Relaxed surfaces of Co9Ga8Sn2 (P4/mmm)

Miller indices refer to the conventional cell with roughly a = 2.9 Å, c = 28.3 Å. A slab's termination, or an adsorbate's site, needn't be the most stable one. Unless it was free, the lattice is the bulk crystal's, which may come from another functional.

A (001) slab (18 Co, 16 Ga and 4 Sn atoms, net moment 1.5 μB), relaxed in RPBE:
38
Lattice="4.2211 0 0 0 4.2211 0 0 0 40.2572" pbc="T T F"
Sn 0 2.104 6.761
Sn 2.111 4.215 7.108
Co 2.111 2.104 8.845
Co 0 4.215 8.845
Ga 0 2.104 10.149
Ga 2.111 4.215 10.2
Co 2.111 2.104 11.645
Co 0 4.215 11.645
Ga 0 2.104 13.03
Ga 2.111 4.215 13.043
Co 2.111 2.104 14.465
Co 0 4.215 14.465
Ga 0 2.104 15.868
Ga 2.111 4.215 15.871
Co 2.111 2.104 17.286
Co 0 4.215 17.286
Ga 0 2.104 18.697
Ga 2.111 4.215 18.698
Co 2.111 2.104 20.112
Co 0 4.215 20.112
Ga 0 2.104 21.525
Ga 2.111 4.215 21.526
Co 2.111 2.104 22.938
Co 0 4.215 22.938
Ga 0 2.104 24.352
Ga 2.111 4.215 24.355
Co 2.111 2.104 25.758
Co 0 4.215 25.758
Ga 0 2.104 27.181
Ga 2.111 4.215 27.193
Co 2.111 2.104 28.578
Co 0 4.215 28.578
Ga 0 2.104 30.024
Ga 2.111 4.215 30.074
Co 2.111 2.104 31.379
Co 0 4.215 31.379
Sn 0 2.104 33.115
Sn 2.111 4.215 33.463

A (001) slab with Cl added as an adsorbate (1 Cl, 36 Co, 32 Ga and 8 Sn atoms, net moment 2.9 μB), relaxed in RPBE with the first 64 atoms held:
77
Lattice="4.2211 4.2211 0 -4.2211 4.2211 0 0 0 40.2572" pbc="T T F"
Sn 0 2.104 5.512
Sn 0 6.325 5.512
Sn -2.11 4.215 5.858
Sn 2.111 4.215 5.858
Co 0 4.215 7.597
Co -2.11 6.325 7.597
Co 2.111 6.325 7.597
Co 0 8.436 7.597
Ga 0 2.104 8.9
Ga 0 6.325 8.9
Ga -2.11 4.215 8.95
Ga 2.111 4.215 8.95
Co 0 4.215 10.395
Co -2.11 6.325 10.395
Co 2.111 6.325 10.395
Co 0 8.436 10.395
Ga 0 2.104 11.78
Ga -2.11 4.215 11.792
Ga 2.111 4.215 11.792
Ga 0 6.325 11.78
Co 0 4.215 13.214
Co -2.11 6.325 13.214
Co 2.111 6.325 13.214
Co 0 8.436 13.214
Ga 0 2.104 14.618
Ga -2.11 4.215 14.621
Ga 2.111 4.215 14.621
Ga 0 6.325 14.618
Co 0 4.215 16.035
Co -2.11 6.325 16.035
Co 2.111 6.325 16.035
Co 0 8.436 16.035
Ga 0 2.104 17.447
Ga -2.11 4.215 17.448
Ga 2.111 4.215 17.448
Ga 0 6.325 17.447
Co 0 4.215 18.862
Co -2.11 6.325 18.862
Co 2.111 6.325 18.862
Co 0 8.436 18.862
Ga 0 2.104 20.275
Ga -2.11 4.215 20.276
Ga 2.111 4.215 20.276
Ga 0 6.325 20.275
Co 0 4.215 21.688
Co -2.11 6.325 21.688
Co 2.111 6.325 21.688
Co 0 8.436 21.688
Ga 0 2.104 23.103
Ga -2.11 4.215 23.106
Ga 2.111 4.215 23.106
Ga 0 6.325 23.103
Co 0 4.215 24.509
Co -2.11 6.325 24.509
Co 2.111 6.325 24.509
Co 0 8.436 24.509
Ga 0 2.104 25.932
Ga -2.11 4.215 25.944
Ga 2.111 4.215 25.944
Ga 0 6.325 25.932
Co 0 4.215 27.329
Co -2.11 6.325 27.329
Co 2.111 6.325 27.329
Co 0 8.436 27.329
Ga -2.11 4.215 28.715
Ga 0 2.104 28.829
Ga 2.111 4.215 28.788
Ga 0 6.325 28.829
Co -2.11 2.11 30.145
Co -4.215 4.215 30.145
Co -0.006 4.215 30.145
Co -2.11 6.319 30.145
Sn -2.11 4.215 31.67
Sn 2.111 4.215 31.892
Sn 0 2.104 32.242
Sn 0 6.325 32.242
Cl -2.11 4.215 34.174

A (001) slab (36 Co, 32 Ga and 8 Sn atoms, net moment 3.3 μB), relaxed in RPBE with the first 64 atoms held:
76
Lattice="4.2211 4.2211 0 -4.2211 4.2211 0 0 0 40.2572" pbc="T T F"
Sn 0 2.104 5.512
Sn 0 6.325 5.512
Sn -2.11 4.215 5.858
Sn 2.111 4.215 5.858
Co 0 4.215 7.597
Co -2.11 6.325 7.597
Co 2.111 6.325 7.597
Co 0 8.436 7.597
Ga 0 2.104 8.9
Ga 0 6.325 8.9
Ga -2.11 4.215 8.95
Ga 2.111 4.215 8.95
Co 0 4.215 10.395
Co -2.11 6.325 10.395
Co 2.111 6.325 10.395
Co 0 8.436 10.395
Ga 0 2.104 11.78
Ga -2.11 4.215 11.792
Ga 2.111 4.215 11.792
Ga 0 6.325 11.78
Co 0 4.215 13.214
Co -2.11 6.325 13.214
Co 2.111 6.325 13.214
Co 0 8.436 13.214
Ga 0 2.104 14.618
Ga -2.11 4.215 14.621
Ga 2.111 4.215 14.621
Ga 0 6.325 14.618
Co 0 4.215 16.035
Co -2.11 6.325 16.035
Co 2.111 6.325 16.035
Co 0 8.436 16.035
Ga 0 2.104 17.447
Ga -2.11 4.215 17.448
Ga 2.111 4.215 17.448
Ga 0 6.325 17.447
Co 0 4.215 18.862
Co -2.11 6.325 18.862
Co 2.111 6.325 18.862
Co 0 8.436 18.862
Ga 0 2.104 20.275
Ga -2.11 4.215 20.276
Ga 2.111 4.215 20.276
Ga 0 6.325 20.275
Co 0 4.215 21.688
Co -2.11 6.325 21.688
Co 2.111 6.325 21.688
Co 0 8.436 21.688
Ga 0 2.104 23.103
Ga -2.11 4.215 23.106
Ga 2.111 4.215 23.106
Ga 0 6.325 23.103
Co 0 4.215 24.509
Co -2.11 6.325 24.509
Co 2.111 6.325 24.509
Co 0 8.436 24.509
Ga 0 2.104 25.932
Ga -2.11 4.215 25.944
Ga 2.111 4.215 25.944
Ga 0 6.325 25.932
Co 0 4.215 27.329
Co -2.11 6.325 27.329
Co 2.111 6.325 27.329
Co 0 8.436 27.329
Ga 0 2.104 28.827
Ga -2.11 4.215 28.776
Ga 2.111 4.215 28.779
Ga 0 6.325 28.827
Co -0.003 4.215 30.131
Co -2.11 6.322 30.131
Co 2.111 6.328 30.131
Co 0.003 8.436 30.131
Sn -2.11 4.215 31.863
Sn 2.111 4.215 31.858
Sn 0 2.104 32.23
Sn 0 6.325 32.23
